Relaxed crystal structures

MgHfSi2Te6 (R3), relaxed in r2SCAN:
{"group": "R3", "cell": {"a": 7.076, "c": 22.24}, "sites": [["Hf", "3a", 0, 0, 0.3333], ["Mg", "3a", 0, 0, 0.6663], ["Si", "3a", 0, 0, 0.0514], ["Si", "3a", 0, 0, 0.9485], ["Te", "9b", 0.0123, 0.3473, 0.0827], ["Te", "9b", 0.0131, 0.6658, 0.9169]]}

Mg3NiSi4P8 (C2), relaxed in r2SCAN:
{"group": "C2", "cell": {"a": 11.185, "b": 20.51, "c": 5.591, "beta": 90.01}, "sites": [["Mg", "2a", 0, 0, 0], ["Mg", "2a", 0, 0.4989, 0], ["Mg", "4c", 0.2495, 0.6286, 0.0022], ["Mg", "4c", 0.2498, 0.7576, 0.4984], ["Ni", "2b", 0, 0.3864, 0.5], ["Ni", "2b", 0, 0.8708, 0.5], ["Si", "2a", 0, 0.2581, 0], ["Si", "2a", 0, 0.7549, 0], ["Si", "2b", 0, 0.1301, 0.5], ["Si", "2b", 0, 0.627, 0.5], ["Si", "4c", 0.247, 0.0007, 0.4953], ["Si", "4c", 0.2492, 0.8786, 0.9855], ["P", "4c", 0.1064, 0.1933, 0.7534], ["P", "4c", 0.1058, 0.6916, 0.7493], ["P", "4c", 0.1149, 0.3225, 0.2342], ["P", "4c", 0.1193, 0.8217, 0.2139], ["P", "4c", 0.1248, 0.0661, 0.2864], ["P", "4c", 0.1265, 0.5632, 0.2893], ["P", "4c", 0.133, 0.9354, 0.7263], ["P", "4c", 0.1429, 0.4348, 0.742]]}

Mg3PtSi4P8 (P-4), relaxed in r2SCAN:
{"group": "P-4", "cell": {"a": 5.72, "c": 9.83}, "sites": [["Pt", "1a", 0, 0, 0], ["Mg", "1d", 0.5, 0.5, 0.5], ["Mg", "2g", 0, 0.5, 0.2386], ["Si", "1b", 0, 0, 0.5], ["Si", "1c", 0.5, 0.5, 0], ["Si", "2g", 0, 0.5, 0.759], ["P", "4h", 0.2801, 0.2387, 0.1094], ["P", "4h", 0.7891, 0.7478, 0.629]]}

MgSi5P2 (P-4m2), relaxed in r2SCAN:
{"group": "P-4m2", "cell": {"a": 3.822, "c": 11.28}, "sites": [["Mg", "1a", 0, 0, 0], ["P", "2g", 0, 0.5, 0.1437], ["Si", "2f", 0.5, 0.5, 0.2583], ["Si", "2g", 0, 0.5, 0.6212], ["Si", "1d", 0, 0, 0.5]]}

LiMg3VSi3P8 (P-4), relaxed in r2SCAN:
{"group": "P-4", "cell": {"a": 5.707, "c": 10.222}, "sites": [["Li", "1a", 0, 0, 0], ["Mg", "1d", 0.5, 0.5, 0.5], ["Mg", "2g", 0, 0.5, 0.2346], ["Si", "1b", 0, 0, 0.5], ["V", "1c", 0.5, 0.5, 0], ["Si", "2g", 0, 0.5, 0.7444], ["P", "4h", 0.3, 0.2377, 0.1209], ["P", "4h", 0.7863, 0.7552, 0.6259]]}

Mg9PtSi10P20 (I-4), relaxed in r2SCAN:
{"group": "I-4", "cell": {"a": 12.787, "c": 10.047}, "sites": [["Pt", "2a", 0, 0, 0], ["Mg", "8g", 0.4007, 0.7984, -0.0001], ["Mg", "8g", 0.0961, 0.1952, 0.2361], ["Mg", "2d", 0, 0.5, 0.75], ["Si", "2b", 0, 0, 0.5], ["Si", "2c", 0, 0.5, 0.25], ["Si", "8g", 0.3038, 0.1032, 0.9988], ["Si", "8g", 0.1973, 0.8993, 0.2418], ["P", "8g", 0.1618, 0.0384, 0.1038], ["P", "8g", 0.5657, 0.8389, 0.1313], ["P", "8g", 0.9677, 0.6394, 0.1222], ["P", "8g", 0.3674, 0.4421, 0.1277], ["P", "8g", 0.7642, 0.247, 0.1289]]}

Mg9PdSi10P20 (I-4), relaxed in r2SCAN:
{"group": "I-4", "cell": {"a": 12.803, "c": 10.03}, "sites": [["Pd", "2a", 0, 0, 0], ["Mg", "8g", 0.4004, 0.7983, -0.0004], ["Mg", "8g", 0.0962, 0.1953, 0.2363], ["Mg", "2d", 0, 0.5, 0.75], ["Si", "2b", 0, 0, 0.5], ["Si", "2c", 0, 0.5, 0.25], ["Si", "8g", 0.3041, 0.1032, 0.9989], ["Si", "8g", 0.1977, 0.8995, 0.2418], ["P", "8g", 0.1632, 0.0387, 0.105], ["P", "8g", 0.5654, 0.8388, 0.1309], ["P", "8g", 0.9678, 0.6394, 0.1223], ["P", "8g", 0.3676, 0.442, 0.1281], ["P", "8g", 0.7643, 0.2469, 0.1288]]}

Mg5PdCd4Si10P20 (I-4), relaxed in r2SCAN:
{"group": "I-4", "cell": {"a": 12.762, "c": 10.178}, "sites": [["Pd", "2a", 0, 0, 0], ["Mg", "8g", 0.4013, 0.7991, 0.0002], ["Cd", "8g", 0.098, 0.1957, 0.2412], ["Mg", "2d", 0, 0.5, 0.75], ["Si", "2b", 0, 0, 0.5], ["Si", "2c", 0, 0.5, 0.25], ["Si", "8g", 0.3034, 0.1031, 1.0001], ["Si", "8g", 0.1972, 0.9004, 0.242], ["P", "8g", 0.1621, 0.0389, 0.105], ["P", "8g", 0.566, 0.8389, 0.1315], ["P", "8g", 0.968, 0.6385, 0.1209], ["P", "8g", 0.3675, 0.4403, 0.1254], ["P", "8g", 0.7648, 0.2438, 0.1251]]}

MgTiSi2Te6 (R3), relaxed in r2SCAN:
{"group": "R3", "cell": {"a": 7.01, "c": 21.832}, "sites": [["Ti", "3a", 0, 0, 0.3333], ["Mg", "3a", 0, 0, 0.6657], ["Si", "3a", 0, 0, 0.0522], ["Si", "3a", 0, 0, 0.9476], ["Te", "9b", 0.021, 0.356, 0.0821], ["Te", "9b", 0.0227, 0.6666, 0.9172]]}

Mg10AlSi8AsP20 (I-4), relaxed in r2SCAN:
{"group": "I-4", "cell": {"a": 12.824, "c": 10.28}, "sites": [["Mg", "2a", 0, 0, 0], ["Mg", "8g", 0.3978, 0.8039, 0.0081], ["Mg", "8g", 0.1012, 0.2034, 0.2476], ["Mg", "2d", 0, 0.5, 0.75], ["As", "2b", 0, 0, 0.5], ["Al", "2c", 0, 0.5, 0.25], ["Si", "8g", 0.2967, 0.0968, 1.0026], ["Si", "8g", 0.2011, 0.9002, 0.2495], ["P", "8g", 0.1641, 0.0423, 0.1301], ["P", "8g", 0.5695, 0.8419, 0.1255], ["P", "8g", 0.9659, 0.6458, 0.1186], ["P", "8g", 0.3616, 0.4405, 0.1264], ["P", "8g", 0.7708, 0.2421, 0.1263]]}

Mg9PdSi10P20 (I-4), relaxed in r2SCAN:
{"group": "I-4", "cell": {"a": 12.72, "c": 10.215}, "sites": [["Pd", "2a", 0, 0, 0], ["Mg", "8g", 0.4011, 0.8001, 0.0017], ["Mg", "8g", 0.0975, 0.1972, 0.2441], ["Mg", "2d", 0, 0.5, 0.75], ["Si", "2b", 0, 0, 0.5], ["Si", "2c", 0, 0.5, 0.25], ["Si", "8g", 0.2995, 0.1006, -0.0008], ["Si", "8g", 0.1981, 0.8996, 0.2476], ["P", "8g", 0.1606, 0.0384, 0.1152], ["P", "8g", 0.5683, 0.8413, 0.1281], ["P", "8g", 0.9668, 0.6409, 0.1238], ["P", "8g", 0.3664, 0.4418, 0.1244], ["P", "8g", 0.7658, 0.2435, 0.127]]}

Mg9PdSi10P20 (P1), relaxed in r2SCAN:
{"group": "P1", "cell": {"a": 12.811, "b": 12.84, "c": 6.437, "alpha": 78.51, "beta": 53.3, "gamma": 90.02}, "sites": [["Pd", "1a", 0.0004, -0.0002, -0.0029], ["Mg", "1a", 0.4008, 0.8005, 0.0003], ["Mg", "1a", 0.8005, 0.6009, -0.005], ["Mg", "1a", 0.2004, 0.4005, -0.0022], ["Mg", "1a", 0.6, 0.1983, -0.005], ["Mg", "1a", 0.9554, 0.1444, 0.4951], ["Mg", "1a", 0.3382, 0.95, 0.5231], ["Mg", "1a", 0.7566, 0.7555, 0.475], ["Mg", "1a", 0.1502, 0.5506, 0.5002], ["Mg", "1a", 0.551, 0.3517, 0.4964], ["Si", "1a", 0.4986, 0.4997, 0.0021], ["Si", "1a", 0.306, 0.099, -0.0081], ["Si", "1a", 0.6991, 0.9022, -0.0114], ["Si", "1a", 0.0971, 0.7, 0.0051], ["Si", "1a", 0.9002, 0.2998, 0.0024], ["Si", "1a", 0.0466, 0.8528, 0.4986], ["Si", "1a", 0.4501, 0.6523, 0.5001], ["Si", "1a", 0.8491, 0.4481, 0.5036], ["Si", "1a", 0.2465, 0.2462, 0.5104], ["Si", "1a", 0.6589, 0.0521, 0.4762], ["P", "1a", 0.0992, 0.017, 0.2127], ["P", "1a", 0.4883, 0.8198, 0.2585], ["P", "1a", 0.891, 0.6139, 0.251], ["P", "1a", 0.2887, 0.4143, 0.2567], ["P", "1a", 0.6924, 0.219, 0.2432], ["P", "1a", 0.7751, 0.9402, 0.2057], ["P", "1a", 0.1572, 0.7347, 0.2534], ["P", "1a", 0.557, 0.5352, 0.2503], ["P", "1a", 0.9578, 0.3312, 0.2556], ["P", "1a", 0.3567, 0.1316, 0.2539], ["P", "1a", 0.1012, 0.8606, 0.7792], ["P", "1a", 0.5185, 0.6592, 0.7478], ["P", "1a", 0.9175, 0.4574, 0.75], ["P", "1a", 0.3184, 0.2574, 0.7493], ["P", "1a", 0.72, 0.0597, 0.7351], ["P", "1a", 0.0264, 0.1828, 0.777], ["P", "1a", 0.441, 0.9914, 0.7383], ["P", "1a", 0.8307, 0.7921, 0.7439], ["P", "1a", 0.2332, 0.5942, 0.7509], ["P", "1a", 0.632, 0.3915, 0.7527]]}

Mg9PdSi10P20 (P1), relaxed in r2SCAN:
{"group": "P1", "cell": {"a": 12.624, "b": 12.944, "c": 10.512, "alpha": 50.95, "beta": 51.84, "gamma": 89.06}, "sites": [["Pd", "1a", 0.8087, 0.0296, 0.1079], ["Mg", "1a", 0.3869, 0.7806, 0.0408], ["Mg", "1a", 0.6211, 0.2049, -0.0186], ["Mg", "1a", 0.7949, 0.5959, -0.0007], ["Mg", "1a", 0.2091, 0.4103, -0.0178], ["Mg", "1a", 0.8684, 0.9722, 0.4192], ["Mg", "1a", 0.6531, 0.5406, 0.5048], ["Mg", "1a", 0.3054, 0.0933, 0.7057], ["Mg", "1a", 0.0506, 0.3466, 0.4974], ["Mg", "1a", 0.268, 0.7597, 0.4807], ["Si", "1a", 0.4934, 0.4867, 0.0175], ["Si", "1a", 0.749, 0.2371, 0.5038], ["Si", "1a", 0.3066, 0.0957, 0.0025], ["Si", "1a", 0.7372, 0.9007, -0.0523], ["Si", "1a", 0.0785, 0.6845, 0.0225], ["Si", "1a", 0.907, 0.3233, -0.0203], ["Si", "1a", 0.9575, 0.6629, 0.478], ["Si", "1a", 0.541, 0.8531, 0.5311], ["Si", "1a", 0.1451, 0.0475, 0.483], ["Si", "1a", 0.3482, 0.4419, 0.5073], ["P", "1a", 0.0685, 0.9376, 0.1845], ["P", "1a", 0.456, 0.7107, 0.2589], ["P", "1a", 0.8261, 0.4961, 0.2684], ["P", "1a", 0.2379, 0.3117, 0.25], ["P", "1a", 0.6428, 0.1238, 0.2519], ["P", "1a", 0.829, 0.8563, 0.0993], ["P", "1a", 0.101, 0.6289, 0.2519], ["P", "1a", 0.4934, 0.4083, 0.2811], ["P", "1a", 0.919, 0.244, 0.2277], ["P", "1a", 0.3262, 0.0411, 0.2334], ["P", "1a", 0.0913, 0.9249, 0.8141], ["P", "1a", 0.5546, 0.7431, 0.7861], ["P", "1a", 0.9817, 0.5837, 0.7158], ["P", "1a", 0.3665, 0.3523, 0.7544], ["P", "1a", 0.7689, 0.1442, 0.7504], ["P", "1a", 0.0797, 0.3074, 0.7405], ["P", "1a", 0.4778, 0.0771, 0.7644], ["P", "1a", 0.8957, 0.8994, 0.6831], ["P", "1a", 0.2836, 0.7011, 0.7473], ["P", "1a", 0.6844, 0.492, 0.7512]]}
